Relaxed structures from a DFT study of an adatom of H on the Se face on free-standing monolayer MoSSe (Janus 2H)

They can include metastable forms and reference structures, such as a clean host or a free molecule. Learned potentials proposed many of the starting structures, and made any amorphous part.

A slab (HMo36S36Se36, net moment 1 μB), relaxed in HSE06:
109
Lattice="19.289 0 0 -9.6445 16.7047 0 0 0 19" pbc="T T F"
Se 8.323 15.612 7.722
H 7.027 16.36 7.713
Se 0 1.888 8.015
Se 3.229 1.863 8.049
Se 8.038 10.193 8.049
Se 9.674 12.939 8.02
Se 6.402 12.977 8.016
Se -7.976 15.778 8.02
Se 6.436 1.858 8.075
Se 9.642 1.86 8.089
Se 12.847 1.863 8.096
Se 16.051 1.887 8.077
Se 4.826 4.644 8.064
Se 8.038 4.64 8.08
Se 11.248 4.64 8.089
Se 14.452 4.648 8.081
Se -1.617 4.66 8.057
Se 1.608 4.654 8.05
Se -3.223 7.429 8.073
Se -0.007 7.434 8.06
Se 3.211 7.427 8.059
Se 6.429 7.42 8.064
Se 9.646 7.418 8.075
Se 12.856 7.423 8.08
Se -4.821 10.206 8.072
Se -1.614 10.212 8.07
Se 1.596 10.21 8.06
Se 4.811 10.201 8.05
Se 11.26 10.193 8.064
Se -6.415 12.984 8.052
Se -3.212 12.993 8.072
Se -0.008 12.997 8.073
Se 3.193 12.991 8.057
Se -4.805 15.777 8.064
Se -1.607 15.78 8.08
Se 1.593 15.785 8.081
Se 4.784 15.782 8.077
Mo 0.007 0.005 9.654
Mo 3.221 0.004 9.733
Mo -1.598 2.794 9.725
Mo 1.607 2.785 9.718
Mo 4.82 2.788 9.746
Mo -0.002 5.576 9.737
Mo 3.212 5.571 9.74
Mo 1.603 8.355 9.742
Mo 4.819 8.354 9.741
Mo 8.033 8.353 9.746
Mo -6.432 11.138 9.747
Mo 3.207 11.135 9.737
Mo 6.429 11.137 9.718
Mo 9.644 11.129 9.733
Mo -8.039 13.922 9.71
Mo -4.825 13.922 9.747
Mo 4.819 13.907 9.725
Mo 8.037 13.912 9.654
Mo 6.427 0.002 9.758
Mo 9.635 0.001 9.769
Mo 12.838 -0.001 9.772
Mo 16.015 0.034 9.809
Mo 8.032 2.787 9.765
Mo 11.243 2.789 9.775
Mo 14.457 2.804 9.772
Mo -3.219 5.574 9.755
Mo 6.426 5.571 9.753
Mo 9.639 5.571 9.765
Mo 12.853 5.576 9.769
Mo -4.826 8.356 9.759
Mo -1.611 8.356 9.751
Mo 11.249 8.354 9.758
Mo -3.219 11.139 9.755
Mo -0.005 11.138 9.751
Mo -1.613 13.922 9.759
Mo 1.6 13.922 9.755
S 0.001 1.832 11.211
S 3.202 1.858 11.249
S 1.602 4.634 11.246
S 4.825 10.217 11.246
S 8.029 10.218 11.249
S -6.449 13.004 11.249
S 6.452 13.004 11.212
S 9.622 13.012 11.216
S -8.065 15.786 11.216
S 8.038 15.777 11.168
S 6.418 1.859 11.273
S 9.634 1.858 11.287
S 12.854 1.859 11.287
S 16.082 1.893 11.285
S -1.599 4.639 11.254
S 4.813 4.643 11.263
S 8.027 4.646 11.278
S 11.245 4.649 11.287
S 14.465 4.657 11.285
S -3.214 7.429 11.271
S 0 7.425 11.26
S 3.211 7.426 11.257
S 6.423 7.431 11.263
S 9.636 7.433 11.273
S 12.855 7.435 11.28
S -4.829 10.216 11.271
S -1.61 10.21 11.268
S 1.607 10.208 11.26
S 11.244 10.218 11.264
S -3.224 12.995 11.271
S -0.003 12.99 11.271
S 3.22 12.986 11.254
S -4.835 15.779 11.264
S -1.618 15.775 11.28
S 1.592 15.77 11.284
S 4.794 15.751 11.285

A slab (HMo36S36Se36, charge +1), relaxed in rev-vdW-DF2:
109
Lattice="19.416 0 0 -9.708 16.8147 0 0 0 19" pbc="T T F"
H 6.692 16.68 7.797
Se 0.019 1.887 7.922
Se 3.251 1.874 7.948
Se 12.924 1.88 7.931
Se 16.173 1.971 7.905
Se -1.608 4.697 7.94
Se 1.628 4.681 7.948
Se 14.551 4.696 7.943
Se 4.85 10.262 7.948
Se 8.093 10.26 7.948
Se 9.73 13.045 7.933
Se 3.219 13.057 7.94
Se 6.466 13.052 7.921
Se 4.761 15.835 7.904
Se 8.234 15.797 7.857
Se -8.05 15.878 7.933
Se 1.59 15.878 7.943
Se 6.475 1.87 7.958
Se 9.698 1.872 7.954
Se 4.859 4.673 7.956
Se 8.089 4.672 7.958
Se 11.318 4.678 7.954
Se -3.236 7.482 7.956
Se 0.003 7.48 7.956
Se 3.238 7.472 7.956
Se 6.473 7.468 7.956
Se 9.708 7.47 7.958
Se 12.942 7.478 7.958
Se -4.852 10.275 7.96
Se -1.619 10.276 7.961
Se 1.614 10.27 7.956
Se 11.333 10.266 7.955
Se -6.462 13.073 7.953
Se -3.235 13.077 7.96
Se -0.007 13.074 7.956
Se -4.842 15.88 7.955
Se -1.623 15.88 7.958
Mo 0.014 0.008 9.621
Mo 12.934 0.006 9.636
Mo -1.61 2.808 9.631
Mo 1.622 2.805 9.648
Mo 14.553 2.809 9.636
Mo 6.473 11.205 9.647
Mo -8.091 14.013 9.648
Mo 4.854 14.002 9.631
Mo 8.09 13.997 9.621
Mo 6.478 16.811 9.572
Mo 3.244 0.005 9.657
Mo 6.473 0.003 9.667
Mo 9.704 0.004 9.662
Mo 4.857 2.805 9.664
Mo 8.089 2.805 9.667
Mo 11.323 2.805 9.656
Mo -3.235 5.605 9.655
Mo 0.006 5.607 9.658
Mo 3.24 5.605 9.663
Mo 6.473 5.605 9.667
Mo 9.705 5.605 9.667
Mo 12.939 5.607 9.662
Mo -4.855 8.406 9.667
Mo -1.616 8.406 9.666
Mo 1.621 8.406 9.666
Mo 4.856 8.404 9.663
Mo 8.089 8.403 9.664
Mo 11.324 8.405 9.667
Mo -3.236 11.21 9.669
Mo 0.002 11.209 9.666
Mo 3.238 11.204 9.658
Mo 9.708 11.201 9.656
Mo 12.942 11.209 9.665
Mo -4.854 14.014 9.665
Mo -1.618 14.014 9.667
Mo 1.619 14.012 9.655
S 16.182 1.851 11.139
S 4.87 15.888 11.139
S 8.086 15.883 11.129
S -0.002 1.863 11.169
S 3.234 1.872 11.192
S 6.472 1.871 11.202
S 9.71 1.871 11.197
S 12.948 1.866 11.179
S -1.615 4.662 11.182
S 1.621 4.667 11.192
S 4.855 4.671 11.201
S 8.089 4.671 11.203
S 11.324 4.668 11.197
S 14.561 4.663 11.185
S -3.235 7.467 11.197
S 0.003 7.47 11.199
S 3.239 7.472 11.2
S 6.472 7.472 11.201
S 9.705 7.472 11.202
S 12.942 7.471 11.201
S -4.856 10.275 11.202
S -1.616 10.275 11.202
S 1.623 10.275 11.199
S 4.859 10.276 11.192
S 8.086 10.276 11.192
S 11.322 10.275 11.199
S -6.48 13.083 11.193
S -3.237 13.08 11.202
S 0.006 13.081 11.197
S 3.246 13.08 11.182
S 6.475 13.083 11.169
S 9.698 13.08 11.177
S -8.097 15.888 11.177
S -4.855 15.884 11.199
S -1.616 15.883 11.201
S 1.625 15.885 11.185

A slab (HMo36S36Se36, net moment 1 μB), relaxed in rev-vdW-DF2:
109
Lattice="19.416 0 0 -9.708 16.8147 0 0 0 19" pbc="T T F"
H 9.199 15.24 7.272
Se 8.148 15.847 8.288
Se -0.003 1.888 8.424
Se 3.246 1.871 8.443
Se 1.619 4.676 8.446
Se 4.85 10.272 8.446
Se 8.093 10.266 8.443
Se 9.724 13.05 8.428
Se -6.46 13.071 8.44
Se 6.454 13.07 8.424
Se -8.057 15.881 8.428
Se 6.478 1.869 8.459
Se 9.711 1.869 8.468
Se 12.941 1.87 8.478
Se 16.167 1.855 8.477
Se -1.626 4.669 8.455
Se 4.858 4.671 8.453
Se 8.093 4.669 8.462
Se 11.326 4.668 8.468
Se 14.558 4.668 8.466
Se -3.237 7.47 8.459
Se -0.002 7.474 8.451
Se 3.236 7.473 8.45
Se 6.473 7.47 8.453
Se 9.711 7.468 8.459
Se 12.945 7.469 8.462
Se -4.85 10.271 8.455
Se -1.617 10.275 8.456
Se 1.616 10.277 8.451
Se 11.333 10.265 8.45
Se -3.23 13.077 8.455
Se 0.002 13.081 8.459
Se 3.234 13.086 8.455
Se -4.841 15.88 8.45
Se -1.613 15.882 8.462
Se 1.618 15.886 8.466
Se 4.859 15.899 8.477
Mo 1.619 2.798 10.143
Mo 6.476 11.211 10.143
Mo -8.087 14.01 10.133
Mo 8.095 14.018 10.097
Mo 9.706 16.808 10.097
Mo 3.243 0.002 10.152
Mo 6.473 -0.001 10.165
Mo 9.706 0 10.174
Mo 12.935 -0.002 10.182
Mo 16.145 0.02 10.23
Mo 4.854 2.803 10.159
Mo 8.089 2.803 10.171
Mo 11.322 2.804 10.18
Mo 14.559 2.811 10.182
Mo 17.798 2.794 10.156
Mo 0 5.604 10.156
Mo 3.236 5.604 10.157
Mo 6.472 5.605 10.163
Mo 9.707 5.606 10.171
Mo 12.943 5.607 10.174
Mo 16.178 5.604 10.168
Mo -4.853 8.407 10.166
Mo -1.617 8.407 10.162
Mo 1.618 8.407 10.157
Mo 4.855 8.407 10.157
Mo 8.09 8.407 10.159
Mo 11.327 8.407 10.165
Mo -6.472 11.21 10.156
Mo -3.235 11.209 10.163
Mo 0.001 11.21 10.162
Mo 3.237 11.211 10.156
Mo 9.71 11.202 10.152
Mo -4.854 14.012 10.156
Mo -1.618 14.012 10.166
Mo 1.618 14.014 10.168
Mo 4.862 14.017 10.156
S 8.101 15.874 11.647
S 0.005 1.844 11.664
S 3.23 1.867 11.686
S 6.467 1.868 11.699
S 9.702 1.868 11.709
S 12.94 1.871 11.714
S 16.179 1.889 11.728
S -1.612 4.664 11.692
S 1.617 4.662 11.685
S 4.851 4.671 11.694
S 8.086 4.673 11.702
S 11.323 4.676 11.709
S 14.562 4.681 11.711
S -3.233 7.474 11.7
S 0.003 7.47 11.692
S 3.236 7.473 11.69
S 6.47 7.476 11.694
S 9.705 7.478 11.699
S 12.944 7.478 11.703
S -4.856 10.279 11.696
S -1.617 10.275 11.696
S 1.622 10.275 11.692
S 4.86 10.281 11.685
S 8.088 10.281 11.686
S 11.325 10.281 11.693
S -6.481 13.083 11.684
S -3.24 13.078 11.696
S 0 13.075 11.699
S 3.245 13.076 11.692
S 6.495 13.086 11.664
S 9.697 13.091 11.661
S -8.107 15.884 11.661
S -4.859 15.879 11.693
S -1.623 15.878 11.703
S 1.609 15.876 11.711
S 4.836 15.871 11.728

A slab (HMo36S36Se36, charge -1), relaxed in rev-vdW-DF2:
109
Lattice="19.416 0 0 -9.708 16.8147 0 0 0 19" pbc="T T F"
H 9.322 15.168 7.253
Se 8.172 15.834 8.267
Se -0.011 1.886 8.434
Se -6.457 13.07 8.442
Se 6.451 13.079 8.435
Se 9.721 13.063 8.419
Se -8.07 15.876 8.419
Se 16.175 1.831 8.498
Se 3.24 1.863 8.453
Se 6.476 1.867 8.47
Se 9.714 1.868 8.481
Se 12.95 1.865 8.497
Se -1.628 4.664 8.469
Se 1.614 4.672 8.457
Se 4.855 4.669 8.464
Se 8.094 4.669 8.473
Se 11.329 4.665 8.481
Se 14.563 4.66 8.48
Se -3.238 7.468 8.469
Se -0.003 7.475 8.458
Se 3.235 7.473 8.46
Se 6.474 7.473 8.464
Se 9.711 7.47 8.47
Se 12.946 7.467 8.471
Se -4.85 10.271 8.462
Se -1.617 10.275 8.463
Se 1.615 10.278 8.458
Se 4.851 10.278 8.457
Se 8.096 10.275 8.454
Se 11.331 10.269 8.456
Se -3.229 13.077 8.462
Se 0.004 13.082 8.469
Se 3.237 13.09 8.469
Se -4.846 15.879 8.456
Se -1.612 15.882 8.471
Se 1.628 15.885 8.48
Se 4.885 15.904 8.499
Mo -8.087 14.01 10.129
Mo 8.105 14.038 10.095
Mo 9.692 16.789 10.094
Mo 1.617 2.795 10.153
Mo 4.851 2.8 10.169
Mo 8.089 2.801 10.181
Mo 11.325 2.803 10.193
Mo 14.564 2.808 10.201
Mo 17.788 2.799 10.175
Mo -3.236 5.607 10.18
Mo -0.003 5.608 10.165
Mo 3.233 5.604 10.166
Mo 6.47 5.606 10.173
Mo 9.708 5.606 10.181
Mo 12.946 5.606 10.184
Mo -4.852 8.408 10.174
Mo -1.618 8.408 10.17
Mo 1.616 8.408 10.165
Mo 4.853 8.41 10.166
Mo 8.09 8.411 10.169
Mo 11.329 8.41 10.173
Mo -6.47 11.21 10.161
Mo -3.234 11.209 10.169
Mo -0.001 11.209 10.17
Mo 3.232 11.211 10.165
Mo 6.478 11.214 10.153
Mo 9.714 11.208 10.165
Mo -4.853 14.011 10.161
Mo -1.618 14.01 10.174
Mo 1.616 14.011 10.18
Mo 4.852 14.022 10.175
Mo -6.468 16.81 10.165
Mo -3.236 16.811 10.173
Mo 0 16.812 10.184
Mo 3.232 16.81 10.201
Mo 16.163 0.011 10.269
S 0.001 1.839 11.669
S 3.225 1.864 11.695
S 6.465 1.865 11.707
S 9.703 1.866 11.719
S 12.942 1.869 11.73
S 16.187 1.894 11.747
S -1.611 4.67 11.706
S 1.612 4.66 11.692
S 4.848 4.67 11.702
S 8.086 4.673 11.711
S 11.325 4.677 11.719
S 14.564 4.683 11.724
S -3.233 7.478 11.709
S 0.002 7.474 11.701
S 3.234 7.474 11.698
S 6.47 7.479 11.702
S 9.707 7.481 11.707
S 12.945 7.48 11.711
S -4.855 10.281 11.702
S -1.618 10.276 11.704
S 1.619 10.274 11.701
S 4.86 10.286 11.692
S 8.088 10.288 11.695
S 11.329 10.284 11.701
S -6.483 13.084 11.685
S -3.241 13.077 11.702
S -0.002 13.073 11.709
S 3.241 13.073 11.706
S 6.498 13.092 11.67
S 9.699 13.1 11.664
S -8.114 15.878 11.664
S -4.86 15.874 11.701
S -1.623 15.876 11.711
S 1.609 15.873 11.724
S 4.836 15.862 11.746
S 8.115 15.866 11.68
